Relaxed structures from a DFT study of Zn on Ru's site at the I1 stacking fault on (0001) in Ru (P63/mmc)

They can include metastable forms and reference structures, such as a clean host or a free molecule. Learned potentials proposed many of the starting structures, and made any amorphous part.

A guest at one site (Ru131Zn), relaxed in r2SCAN:
132
Lattice="8.1128 -4.6839 0 0 9.3679 0 -1.3521 0.7807 23.4827" pbc="T T T"
Ru 6.769 -3.908 2.106
Ru 2.71 -1.564 2.104
Ru 5.416 -1.566 2.106
Ru 1.358 0.777 2.12
Ru 4.061 0.777 2.104
Ru 6.768 0.777 2.11
Ru 0.008 3.118 2.106
Ru 2.711 3.118 2.103
Ru 5.414 3.118 2.108
Ru 1.358 5.462 2.108
Ru 4.063 5.46 2.11
Ru 0.007 7.803 2.103
Ru 4.062 -2.345 4.245
Ru 2.711 -0.004 4.244
Ru 5.413 -0.003 4.245
Ru 1.358 2.34 4.245
Ru 6.766 2.338 4.245
Ru 0.006 4.681 4.244
Ru 2.71 4.681 4.245
Ru 5.414 4.68 4.244
Ru 0.005 9.364 4.245
Ru 6.766 -2.345 4.253
Ru 4.062 2.339 4.256
Ru 1.357 7.023 4.256
Ru 2.712 -1.563 6.375
Ru 5.416 -1.566 6.384
Ru 1.358 0.777 6.381
Ru 4.062 0.775 6.375
Ru 6.766 0.777 6.379
Ru 0.007 3.12 6.374
Ru 2.707 3.12 6.374
Ru 5.411 3.118 6.385
Ru 1.358 5.465 6.385
Ru 4.062 5.461 6.379
Ru 6.767 5.46 6.374
Ru 0.004 7.805 6.374
Ru 4.062 -2.343 8.482
Ru 6.771 -2.348 8.493
Ru 0.006 -0.002 8.471
Ru 2.705 0 8.471
Ru 5.413 -0.004 8.482
Ru 1.357 2.338 8.471
Ru 4.054 2.337 8.493
Ru 6.764 2.339 8.481
Ru 0.006 4.681 8.48
Ru 2.708 4.683 8.481
Ru 5.414 4.68 8.48
Ru 1.355 7.03 8.493
Ru 5.409 -1.561 10.656
Zn 1.352 0.781 10.656
Ru 4.11 0.782 10.658
Ru 6.759 0.778 10.656
Ru 5.409 3.123 10.656
Ru -0.025 3.17 10.655
Ru 2.733 3.173 10.656
Ru 1.352 5.465 10.656
Ru 4.058 5.467 10.656
Ru 6.707 5.463 10.655
Ru -0.029 7.756 10.656
Ru 2.73 7.759 10.658
Ru 5.404 -3.118 12.83
Ru 1.348 -0.776 12.842
Ru 4.046 -0.775 12.82
Ru 6.755 -0.779 12.83
Ru 0 1.561 12.842
Ru 2.698 1.563 12.842
Ru 5.403 1.565 12.833
Ru 1.349 3.899 12.82
Ru 4.054 3.906 12.831
Ru 6.763 3.908 12.82
Ru -0.004 6.246 12.831
Ru 2.698 6.248 12.833
Ru 6.755 -3.898 14.938
Ru 5.401 -1.557 14.929
Ru 1.346 0.784 14.932
Ru 4.05 0.785 14.939
Ru 6.755 0.784 14.934
Ru -0.007 3.125 14.938
Ru 2.701 3.124 14.939
Ru 5.406 3.127 14.928
Ru 1.347 5.465 14.928
Ru 4.051 5.468 14.934
Ru -0.003 7.809 14.939
Ru 2.697 7.81 14.939
Ru 5.404 -3.119 17.068
Ru 4.052 -0.778 17.06
Ru 6.755 -0.778 17.068
Ru -0.006 1.565 17.069
Ru 2.699 1.565 17.068
Ru 5.403 1.565 17.069
Ru 1.347 3.906 17.057
Ru 4.051 3.907 17.068
Ru 6.755 3.906 17.057
Ru -0.006 6.248 17.068
Ru 2.698 6.248 17.069
Ru 1.346 8.59 17.068
Ru 6.756 -3.9 19.208
Ru 2.696 -1.557 19.207
Ru 5.401 -1.557 19.207
Ru 1.346 0.784 19.193
Ru 4.048 0.785 19.207
Ru 6.754 0.785 19.203
Ru -0.005 3.125 19.208
Ru 2.697 3.127 19.21
Ru 5.404 3.127 19.205
Ru 1.346 5.467 19.205
Ru 4.049 5.468 19.203
Ru -0.007 7.811 19.21
Ru 5.407 -3.122 21.332
Ru 1.35 -0.779 21.337
Ru 4.054 -0.779 21.333
Ru 6.759 -0.779 21.332
Ru -0.001 1.562 21.34
Ru 2.702 1.563 21.337
Ru 5.406 1.562 21.335
Ru 1.35 3.904 21.332
Ru 4.054 3.904 21.333
Ru 6.759 3.904 21.332
Ru -0.002 6.247 21.333
Ru 2.703 6.247 21.335
Ru 2.706 -1.563 23.463
Ru 5.411 -1.563 23.463
Ru -1.35 0.779 23.458
Ru 1.353 0.78 23.456
Ru 4.058 0.78 23.463
Ru 0.002 3.121 23.458
Ru 2.706 3.122 23.464
Ru 5.411 3.122 23.463
Ru -1.35 5.463 23.461
Ru 1.354 5.463 23.463
Ru 4.059 5.464 23.461
Ru 0.002 7.806 23.464

A guest at one site (Ru131Zn), relaxed in r2SCAN:
132
Lattice="8.1128 -4.6839 0 0 9.3679 0 -1.3521 0.7807 23.4827" pbc="T T T"
Ru 6.77 -3.908 2.117
Ru 2.712 -1.565 2.103
Ru 5.416 -1.566 2.104
Ru 1.359 0.775 2.107
Ru 4.062 0.777 2.118
Ru 6.768 0.777 2.104
Ru 0.006 3.119 2.107
Ru 2.712 3.12 2.107
Ru 5.416 3.118 2.103
Ru 1.361 5.459 2.117
Ru 4.063 5.461 2.104
Ru 0.006 7.803 2.104
Ru 4.061 -2.346 4.244
Ru 6.764 -2.345 4.238
Ru 2.712 -0.007 4.239
Ru 4.066 2.339 4.239
Ru 6.766 2.34 4.244
Ru 0.004 4.683 4.238
Ru 2.712 4.683 4.238
Ru 0.005 9.362 4.238
Ru 5.413 -0.002 4.251
Ru 1.359 2.338 4.257
Ru 5.415 4.682 4.252
Ru 1.358 7.021 4.252
Ru 0.011 3.116 6.346
Ru 6.773 -3.903 6.379
Ru 2.712 -1.566 6.376
Ru 5.411 -1.565 6.376
Ru 1.355 0.783 6.35
Ru 4.055 0.781 6.379
Ru 6.765 0.78 6.376
Ru 2.704 3.119 6.35
Ru 5.417 3.119 6.376
Ru 1.358 5.454 6.379
Ru 4.063 5.465 6.377
Ru 0.003 7.801 6.377
Ru 6.752 -2.351 8.485
Ru 4.06 -2.344 8.485
Ru 2.72 -0.01 8.488
Ru 5.413 -0.002 8.482
Zn 1.357 2.339 8.547
Ru 4.073 2.334 8.488
Ru 6.764 2.339 8.485
Ru 0.004 4.696 8.485
Ru 2.709 4.698 8.485
Ru 5.413 4.681 8.483
Ru 1.357 7.023 8.483
Ru -0.01 9.357 8.485
Ru 6.772 -3.9 10.645
Ru 4.049 0.785 10.646
Ru 1.355 5.453 10.645
Ru 2.69 -1.553 10.661
Ru 5.422 -1.551 10.66
Ru 1.348 0.723 10.705
Ru 6.758 0.764 10.66
Ru -0.042 3.147 10.706
Ru 5.394 3.13 10.661
Ru 2.752 3.155 10.705
Ru 4.055 5.45 10.659
Ru 0.012 7.815 10.659
Ru 1.348 -0.777 12.817
Ru 4.056 -0.777 12.83
Ru 6.759 -0.78 12.815
Ru -0.005 1.562 12.826
Ru 2.701 1.563 12.825
Ru 5.405 1.56 12.83
Ru 1.349 3.908 12.826
Ru 4.052 3.905 12.817
Ru 6.754 3.907 12.831
Ru 2.698 6.249 12.831
Ru 5.404 6.244 12.83
Ru -0.001 6.25 12.83
Ru 6.757 -3.898 14.927
Ru 2.698 -1.557 14.935
Ru 5.404 -1.561 14.931
Ru 1.348 0.788 14.938
Ru 4.048 0.786 14.928
Ru 6.758 0.784 14.931
Ru -0.006 3.126 14.941
Ru 2.696 3.123 14.938
Ru 5.402 3.126 14.935
Ru 1.346 5.465 14.927
Ru 4.051 5.469 14.934
Ru -0.007 7.809 14.934
Ru 5.403 -3.12 17.072
Ru 1.345 -0.777 17.062
Ru 4.052 -0.776 17.068
Ru 6.756 -0.778 17.063
Ru -0.008 1.565 17.068
Ru 2.7 1.564 17.072
Ru 5.403 1.563 17.068
Ru 1.346 3.908 17.068
Ru 4.05 3.908 17.062
Ru 6.753 3.908 17.068
Ru -0.005 6.249 17.072
Ru 2.696 6.249 17.068
Ru 2.697 -1.557 19.206
Ru 5.402 -1.558 19.204
Ru 1.345 0.785 19.206
Ru 4.049 0.785 19.202
Ru 6.754 0.785 19.204
Ru -0.007 3.127 19.213
Ru 2.697 3.127 19.206
Ru 5.401 3.127 19.206
Ru 1.346 5.47 19.202
Ru 4.049 5.469 19.205
Ru 6.753 5.468 19.202
Ru -0.007 7.811 19.205
Ru 5.408 -3.122 21.335
Ru 1.35 -0.778 21.33
Ru 4.054 -0.779 21.334
Ru 6.76 -0.78 21.326
Ru -0.003 1.562 21.329
Ru 2.703 1.562 21.335
Ru 5.406 1.562 21.334
Ru 1.35 3.906 21.329
Ru 4.053 3.904 21.33
Ru 6.758 3.906 21.334
Ru -0.001 6.246 21.335
Ru 2.701 6.247 21.334
Ru 2.706 -1.563 23.461
Ru 5.413 -1.563 23.457
Ru -1.35 0.781 23.455
Ru 1.354 0.781 23.459
Ru 4.056 0.781 23.461
Ru 0.003 3.121 23.474
Ru 2.705 3.121 23.459
Ru 5.411 3.122 23.461
Ru -1.349 5.462 23.457
Ru 1.353 5.463 23.455
Ru 4.06 5.464 23.461
Ru 0.002 7.804 23.461

A guest at one site (Ru131Zn), relaxed in r2SCAN:
132
Lattice="8.1128 -4.6839 0 0 9.3679 0 -1.3521 0.7807 23.4827" pbc="T T T"
Ru 5.416 -1.566 2.111
Ru 1.359 0.777 2.119
Ru 4.068 0.776 2.104
Ru 6.768 0.776 2.104
Ru 0.005 3.124 2.103
Ru 2.714 3.123 2.101
Ru 5.414 3.117 2.111
Ru 1.359 5.463 2.111
Ru 4.064 5.46 2.104
Ru 6.762 5.46 2.103
Ru 0.005 7.799 2.101
Ru 2.714 7.798 2.104
Ru 4.064 -2.346 4.245
Ru 0.006 -0.004 4.208
Ru 2.712 -0.004 4.209
Ru 5.416 -0.005 4.245
Ru 1.358 2.339 4.208
Ru 6.764 2.337 4.245
Ru 0.006 4.683 4.245
Ru 2.71 4.683 4.245
Ru 5.413 4.679 4.245
Ru 6.769 -2.347 4.251
Ru 4.059 2.338 4.251
Ru 1.357 7.026 4.251
Ru 5.412 -1.563 6.381
Zn 1.358 0.777 6.359
Ru 4.075 0.782 6.382
Ru 6.767 0.777 6.38
Ru -0.004 3.126 6.381
Ru 2.721 3.127 6.381
Ru 5.417 3.12 6.38
Ru 1.359 5.459 6.38
Ru 4.063 5.461 6.38
Ru 6.755 5.466 6.381
Ru 0.005 7.79 6.381
Ru 2.712 7.79 6.382
Ru 4.065 -2.344 8.489
Ru 6.765 -2.344 8.483
Ru 0.014 0.001 8.52
Ru 2.698 0.003 8.522
Ru 5.415 -0.006 8.489
Ru 1.358 2.33 8.52
Ru 4.061 2.34 8.483
Ru 6.762 2.338 8.488
Ru 0.006 4.685 8.489
Ru 2.708 4.684 8.488
Ru 5.411 4.679 8.489
Ru 1.356 7.023 8.483
Ru 1.352 0.78 10.646
Ru 2.72 -1.554 10.659
Ru 5.402 -1.558 10.655
Ru 4.058 0.764 10.659
Ru 6.762 0.782 10.661
Ru 0.014 3.138 10.662
Ru 2.692 3.134 10.661
Ru 5.416 3.128 10.652
Ru 6.754 5.445 10.662
Ru 1.351 5.455 10.652
Ru 4.056 5.463 10.661
Ru -0.016 7.812 10.661
Ru 5.404 -3.12 12.827
Ru 4.052 -0.778 12.828
Ru 6.757 -0.778 12.827
Ru -0.008 1.566 12.832
Ru 2.702 1.565 12.832
Ru 5.403 1.565 12.828
Ru 1.349 3.905 12.828
Ru 4.053 3.905 12.828
Ru 6.758 3.905 12.828
Ru -0.003 6.248 12.828
Ru 2.698 6.248 12.828
Ru 1.348 8.588 12.832
Ru 6.756 -3.898 14.936
Ru 2.697 -1.558 14.936
Ru 5.405 -1.56 14.936
Ru 1.345 0.785 14.928
Ru 4.05 0.785 14.936
Ru 6.755 0.785 14.935
Ru -0.007 3.124 14.936
Ru 2.699 3.126 14.938
Ru 5.401 3.125 14.935
Ru 1.346 5.47 14.935
Ru 4.05 5.468 14.935
Ru -0.005 7.81 14.938
Ru 5.402 -3.119 17.066
Ru 1.346 -0.776 17.068
Ru 4.051 -0.777 17.065
Ru 6.754 -0.777 17.066
Ru -0.004 1.563 17.076
Ru 2.697 1.564 17.068
Ru 5.404 1.564 17.067
Ru 1.346 3.908 17.064
Ru 4.05 3.907 17.067
Ru 6.754 3.907 17.064
Ru -0.007 6.249 17.067
Ru 2.7 6.248 17.067
Ru 6.755 -3.899 19.202
Ru 2.696 -1.557 19.205
Ru 5.402 -1.557 19.205
Ru 1.345 0.785 19.2
Ru 4.049 0.785 19.205
Ru 6.754 0.785 19.206
Ru -0.007 3.126 19.202
Ru 2.698 3.126 19.207
Ru 5.401 3.126 19.204
Ru 1.345 5.469 19.204
Ru 4.049 5.468 19.206
Ru -0.006 7.811 19.207
Ru 5.407 -3.122 21.329
Ru 1.35 -0.777 21.33
Ru 4.056 -0.78 21.332
Ru 6.76 -0.779 21.329
Ru -0.002 1.562 21.344
Ru 2.7 1.562 21.33
Ru 5.406 1.563 21.334
Ru 1.35 3.904 21.328
Ru 4.053 3.905 21.334
Ru 6.759 3.905 21.328
Ru -0.003 6.247 21.334
Ru 2.702 6.246 21.334
Ru 2.706 -1.563 23.459
Ru 5.413 -1.564 23.466
Ru -1.351 0.78 23.46
Ru 1.354 0.779 23.46
Ru 4.059 0.78 23.459
Ru 0.002 3.122 23.46
Ru 2.705 3.12 23.467
Ru 5.41 3.121 23.459
Ru -1.35 5.463 23.459
Ru 1.355 5.464 23.459
Ru 4.058 5.464 23.459
Ru 0.003 7.807 23.467

A guest at one site (Ru131Zn), relaxed in r2SCAN:
132
Lattice="8.1128 -4.6839 0 0 9.3679 0 -1.3521 0.7807 23.4827" pbc="T T T"
Ru 5.415 -1.565 2.107
Zn 1.361 0.776 2.115
Ru 4.081 0.782 2.109
Ru 6.769 0.776 2.108
Ru -0.005 3.128 2.107
Ru 2.727 3.13 2.108
Ru 5.419 3.119 2.107
Ru 1.36 5.458 2.107
Ru 4.064 5.46 2.108
Ru 6.753 5.466 2.107
Ru 0.005 7.784 2.108
Ru 2.716 7.784 2.109
Ru 6.771 -2.348 4.243
Ru 4.059 2.337 4.243
Ru 6.766 2.338 4.25
Ru 2.711 4.682 4.25
Ru 1.358 7.026 4.243
Ru 4.065 -2.346 4.251
Ru 2.712 -0.005 4.283
Ru 5.416 -0.006 4.251
Ru 1.36 2.339 4.281
Ru 0.008 4.681 4.251
Ru 5.415 4.678 4.251
Ru 0.006 9.362 4.281
Ru 6.764 -3.906 6.385
Ru 5.417 -1.566 6.376
Ru 1.357 0.778 6.373
Ru 4.067 0.778 6.386
Ru 6.767 0.777 6.383
Ru 0.004 3.121 6.385
Ru 2.713 3.12 6.388
Ru 5.413 3.118 6.375
Ru 1.359 5.463 6.375
Ru 4.063 5.461 6.383
Ru 0.007 7.8 6.388
Ru 2.711 7.799 6.386
Ru 4.061 -2.344 8.489
Ru 6.767 -2.345 8.482
Ru 2.708 -0.002 8.489
Ru 5.413 -0.003 8.489
Ru 1.357 2.341 8.491
Ru 4.061 2.34 8.481
Ru 6.765 2.339 8.488
Ru 0.005 4.681 8.489
Ru 2.709 4.682 8.488
Ru 5.413 4.681 8.489
Ru 1.356 7.023 8.481
Ru 0.003 9.365 8.491
Ru 1.355 0.779 10.642
Ru 2.704 -1.557 10.662
Ru 5.412 -1.563 10.66
Ru 4.052 0.779 10.662
Ru 6.762 0.78 10.654
Ru 0.001 3.127 10.662
Ru 2.703 3.121 10.666
Ru 5.409 3.126 10.656
Ru 1.35 5.463 10.656
Ru 4.057 5.464 10.654
Ru 6.758 5.461 10.662
Ru 0 7.808 10.666
Ru 5.404 -3.12 12.826
Ru 4.053 -0.778 12.825
Ru 6.756 -0.777 12.826
Ru -0.003 1.563 12.833
Ru 2.699 1.566 12.828
Ru 5.404 1.563 12.827
Ru 1.349 3.907 12.825
Ru 4.051 3.906 12.827
Ru 6.756 3.904 12.825
Ru -0.005 6.249 12.827
Ru 2.7 6.248 12.827
Ru 1.346 8.589 12.828
Ru 6.756 -3.899 14.929
Ru 2.697 -1.558 14.933
Ru 5.402 -1.558 14.934
Ru 1.345 0.785 14.927
Ru 4.05 0.785 14.933
Ru 6.754 0.785 14.933
Ru -0.006 3.125 14.929
Ru 2.697 3.125 14.935
Ru 5.402 3.125 14.932
Ru 1.346 5.469 14.932
Ru 4.05 5.469 14.933
Ru -0.006 7.811 14.935
Ru 5.403 -3.12 17.061
Ru 1.344 -0.775 17.061
Ru 4.051 -0.778 17.063
Ru 6.755 -0.777 17.061
Ru -0.006 1.565 17.08
Ru 2.695 1.565 17.061
Ru 5.402 1.565 17.067
Ru 1.345 3.907 17.059
Ru 4.048 3.907 17.065
Ru 6.755 3.907 17.059
Ru 2.698 6.249 17.067
Ru -0.007 6.25 17.065
Ru 6.753 -3.899 19.203
Ru 2.696 -1.557 19.201
Ru 5.402 -1.557 19.211
Ru 1.345 0.785 19.203
Ru 4.049 0.786 19.201
Ru 6.753 0.785 19.201
Ru -0.007 3.128 19.203
Ru 2.695 3.126 19.212
Ru 5.401 3.126 19.201
Ru 1.345 5.469 19.201
Ru 4.048 5.469 19.201
Ru -0.008 7.813 19.212
Ru 4.054 -0.78 21.338
Ru 6.757 -0.775 21.327
Ru -0.003 1.563 21.341
Ru 2.705 1.563 21.328
Ru 5.407 1.563 21.331
Ru 1.352 3.908 21.326
Ru 4.052 3.904 21.337
Ru 6.757 3.901 21.326
Ru -0.003 6.249 21.337
Ru 2.702 6.246 21.331
Ru 5.402 6.245 21.327
Ru 1.351 8.586 21.328
Ru -1.349 0.779 23.429
Ru 1.353 0.78 23.428
Ru 0.003 3.12 23.429
Ru 2.708 -1.563 23.459
Ru 5.414 -1.565 23.464
Ru 4.059 0.778 23.459
Ru 2.702 3.119 23.465
Ru 5.408 3.12 23.458
Ru -1.349 5.466 23.458
Ru 1.354 5.466 23.458
Ru 4.057 5.461 23.458
Ru 0.002 7.81 23.465

A guest at one site (Ru131Zn), relaxed in r2SCAN:
132
Lattice="8.1128 -4.6839 0 0 9.3679 0 -1.3521 0.7807 23.4827" pbc="T T T"
Ru 6.769 -3.908 2.143
Ru 2.709 -1.564 2.104
Ru 5.414 -1.566 2.11
Ru 1.359 0.778 2.144
Ru 4.065 0.778 2.112
Ru 6.769 0.774 2.111
Ru 0.008 3.115 2.104
Ru 2.714 3.119 2.111
Ru 5.419 3.12 2.104
Ru 1.359 5.458 2.112
Ru 4.063 5.463 2.11
Ru 0.006 7.802 2.144
Ru 4.062 -2.345 4.245
Ru 0.006 -0.004 4.237
Ru 4.064 2.339 4.244
Ru 0.006 4.679 4.244
Ru 6.764 -2.343 4.253
Ru 2.715 -0.003 4.254
Ru 5.414 -0.003 4.251
Ru 1.361 2.342 4.255
Ru 6.766 2.334 4.255
Ru 2.71 4.681 4.251
Ru 5.411 4.681 4.253
Ru 1.36 7.018 4.254
Ru 6.767 -3.907 6.382
Ru 2.711 -1.565 6.376
Ru 5.416 -1.564 6.382
Ru 1.359 0.777 6.381
Ru 4.064 0.776 6.383
Ru 6.766 0.776 6.383
Ru 0.007 3.118 6.374
Ru 2.711 3.12 6.383
Ru 5.416 3.12 6.374
Ru 1.36 5.461 6.383
Ru 4.063 5.46 6.382
Ru 0.006 7.803 6.381
Ru 4.06 -2.344 8.488
Ru 6.766 -2.347 8.49
Ru 0.005 -0.003 8.476
Ru 2.708 -0.001 8.49
Ru 5.413 -0.003 8.487
Ru 1.356 2.339 8.491
Ru 4.063 2.34 8.487
Ru 6.765 2.34 8.491
Ru 0.005 4.68 8.487
Ru 2.709 4.681 8.487
Ru 5.416 4.682 8.49
Ru 1.355 7.023 8.49
Ru 6.759 -3.902 10.672
Ru 2.707 -1.563 10.655
Ru 5.407 -1.565 10.655
Ru 1.354 0.786 10.66
Ru 4.054 0.781 10.656
Ru 6.762 0.786 10.655
Ru 0.004 3.121 10.655
Ru 2.7 3.119 10.655
Ru 5.412 3.12 10.655
Ru 1.351 5.466 10.656
Ru 4.059 5.468 10.655
Ru -0.004 7.802 10.66
Ru 5.407 -3.122 12.822
Ru 1.348 -0.778 12.826
Ru 4.052 -0.778 12.827
Ru 6.757 -0.777 12.827
Ru -0.004 1.564 12.823
Ru 2.699 1.563 12.826
Ru 5.404 1.563 12.827
Ru 1.348 3.906 12.827
Ru 4.051 3.905 12.827
Ru 6.756 3.905 12.823
Ru -0.004 6.249 12.826
Ru 2.7 6.248 12.827
Ru 6.755 -3.9 14.944
Ru 2.697 -1.557 14.932
Ru 5.404 -1.559 14.927
Ru 1.344 0.783 14.929
Ru 4.051 0.784 14.934
Ru 6.755 0.783 14.933
Ru -0.007 3.125 14.928
Ru 2.7 3.127 14.933
Ru 5.403 3.127 14.928
Ru 1.347 5.468 14.934
Ru 4.052 5.467 14.927
Ru -0.006 7.812 14.929
Ru 5.401 -3.118 17.064
Ru 1.345 -0.776 17.072
Ru 4.051 -0.777 17.062
Ru 6.755 -0.779 17.073
Ru -0.004 1.566 17.064
Ru 2.698 1.565 17.062
Ru 5.402 1.565 17.062
Ru 1.346 3.908 17.062
Ru 4.052 3.908 17.073
Ru 6.754 3.905 17.064
Ru -0.006 6.249 17.062
Ru 2.698 6.248 17.062
Ru 6.754 -3.899 19.213
Ru 2.695 -1.556 19.208
Ru 5.399 -1.553 19.199
Ru 1.349 0.785 19.198
Ru 4.049 0.785 19.201
Ru 6.753 0.783 19.209
Ru -0.005 3.13 19.198
Ru 2.699 3.128 19.209
Ru 5.399 3.123 19.198
Ru 1.344 5.469 19.201
Ru 4.045 5.468 19.199
Ru -0.005 7.807 19.198
Ru 5.408 -3.122 21.298
Ru 1.345 -0.777 21.339
Ru 4.05 -0.778 21.331
Ru 6.759 -0.783 21.337
Ru -0.004 1.564 21.298
Ru 2.703 1.564 21.331
Ru 5.405 1.56 21.33
Ru 1.352 3.907 21.33
Ru 4.058 3.906 21.337
Ru 6.756 3.906 21.298
Ru -0.003 6.245 21.331
Ru 2.699 6.249 21.331
Ru 2.708 -1.563 23.462
Ru 5.408 -1.546 23.46
Zn -1.351 0.78 23.465
Ru 1.368 0.776 23.462
Ru 4.058 0.78 23.462
Ru 0.004 3.138 23.462
Ru 2.704 3.121 23.462
Ru 5.398 3.112 23.462
Ru -1.351 5.466 23.462
Ru 1.353 5.464 23.462
Ru 4.043 5.458 23.46
Ru 0.012 7.796 23.462
